Relaxed structures: Pm-3m SrTiO3(100) on P4/nmm NdSF(001)

1 cell of SrTiO3(100) on 1 of NdSF(001), with [001] along [100]; the film is strained by +0.8% and +0.8% in the plane and −0.2% along its normal. The learned potential PET-MAD placed the film on the substrate, for up to three pairs of terminations. DFT then relaxed up to 6 Å on each side of the interface, with the rest of the substrate held and the rest of the film rigid, and the same atoms of each slab alone.

The interface (6 F, 6 Nd, 15 O, 6 S, 5 Sr and 5 Ti atoms), relaxed in r2SCAN+rVV10:
43
Lattice="3.932 0 0 0 3.932 0 0 0 53.76" pbc="T T F"
S 1.971 3.931 7.37
Nd 0.006 1.96 8.324
F 1.969 1.962 9.981
F 0.007 3.928 9.983
Nd 1.966 3.93 11.622
S 0 1.966 12.519
S 1.966 0 14.572
Nd 0 1.966 15.423
F 0 0 16.995
F 1.966 1.966 16.995
Nd 1.966 0 18.567
S 0 1.966 19.418
S 1.966 0 21.47
Nd 0 1.967 22.327
F 0 0.004 23.898
F 1.965 1.967 23.898
Nd 1.968 0 25.498
S 0.001 1.968 26.263
O 3.892 0.027 28.823
O 1.948 2.016 28.823
Ti 3.789 2.118 28.876
Sr 1.864 0.112 30.67
O 3.902 2.006 30.744
O 3.887 0.05 32.689
O 1.925 2.022 32.689
Ti 3.831 2.078 32.698
Sr 1.908 0.069 34.625
O 3.874 2.035 34.625
O 3.874 0.069 36.571
O 1.908 2.035 36.571
Ti 3.874 2.035 36.571
Sr 1.908 0.069 38.518
O 3.874 2.035 38.518
O 3.874 0.069 40.464
O 1.908 2.035 40.464
Ti 3.874 2.035 40.464
Sr 1.914 0.071 42.344
O 3.871 2.033 42.39
O 3.875 0.067 44.349
O 1.905 2.034 44.348
Ti 3.888 2.042 44.395
Sr 1.923 0.076 46.063
O 3.866 2.03 46.285

The strained slab of Pm-3m SrTiO3(100) alone (15 O, 5 Sr and 5 Ti atoms), relaxed in r2SCAN+rVV10:
25
Lattice="3.932 0 0 0 3.932 0 0 0 30.72" pbc="T T F"
O 3.913 0.022 6.639
O 1.964 2.005 6.64
Ti 3.808 2.11 6.714
Sr 1.877 0.108 8.438
O 3.899 2.019 8.548
O 3.892 0.057 10.499
O 1.929 2.026 10.498
Ti 3.829 2.088 10.509
Sr 1.909 0.077 12.428
O 3.875 2.043 12.428
O 3.875 0.077 14.375
O 1.909 2.043 14.375
Ti 3.875 2.043 14.375
Sr 1.909 0.077 16.321
O 3.875 2.043 16.321
O 3.875 0.077 18.267
O 1.909 2.043 18.267
Ti 3.875 2.043 18.267
Sr 1.915 0.078 20.148
O 3.872 2.04 20.193
O 3.876 0.074 22.152
O 1.906 2.042 22.151
Ti 3.889 2.05 22.199
Sr 1.924 0.084 23.866
O 3.867 2.038 24.088

The interface (6 F, 6 Nd, 15 O, 6 S, 5 Sr and 5 Ti atoms), relaxed in r2SCAN+rVV10:
43
Lattice="3.932 0 0 0 3.932 0 0 0 53.76" pbc="T T F"
S 1.971 3.931 7.245
Nd 0.006 1.96 8.199
F 1.969 1.962 9.856
F 0.007 3.928 9.858
Nd 1.966 3.93 11.497
S 0 1.966 12.395
S 1.966 0 14.447
Nd 0 1.966 15.298
F 0 0 16.87
F 1.966 1.966 16.87
Nd 1.966 0 18.443
S 0 1.966 19.294
S 1.966 0 21.346
Nd 0 1.966 22.199
F 3.932 0 23.763
F 1.965 1.969 23.764
Nd 1.966 0.004 25.363
S 3.932 1.97 26.069
O 1.965 0.004 28.553
Sr 3.931 1.972 28.873
Ti 1.965 0.006 30.482
O 3.931 0.005 30.547
O 1.965 1.971 30.547
O 1.965 0.005 32.474
Sr 3.931 1.971 32.528
Ti 1.965 0.005 34.407
O 3.931 0.005 34.407
O 1.965 1.971 34.407
O 1.965 0.005 36.354
Sr 3.931 1.971 36.354
Ti 1.965 0.005 38.3
O 3.931 0.005 38.3
O 1.965 1.971 38.3
O 1.965 0.005 40.246
Sr 3.931 1.971 40.246
O 0.033 0.011 42.179
O 1.998 1.978 42.175
Ti 1.901 3.921 42.161
O 1.994 3.929 44.121
Sr 3.887 1.99 44.225
Ti 1.894 0.071 45.955
O 2.007 1.921 46.042
O 0.057 3.903 46.039

The strained slab of Pm-3m SrTiO3(100) alone (15 O, 5 Sr and 5 Ti atoms), relaxed in r2SCAN+rVV10:
25
Lattice="3.932 0 0 0 3.932 0 0 0 30.72" pbc="T T F"
O 1.976 0.021 6.627
Sr 3.928 1.983 6.849
Ti 1.963 0.017 8.523
O 0.006 0.019 8.568
O 1.97 1.986 8.568
O 1.972 0.019 10.52
Sr 0 1.984 10.569
O 0.003 0.018 12.453
Ti 1.97 0.018 12.453
O 1.97 1.984 12.453
O 1.97 0.018 14.399
Sr 0.003 1.984 14.399
O 0.003 0.018 16.345
Ti 1.97 0.018 16.345
O 1.97 1.984 16.345
O 1.97 0.018 18.291
Sr 0.003 1.984 18.291
O 0.037 0.024 20.224
Ti 1.905 0.003 20.206
O 2.003 1.991 20.22
O 1.999 0.01 22.166
Sr 3.892 2.003 22.27
Ti 1.899 0.084 24
O 2.011 1.934 24.088
O 0.061 3.916 24.085
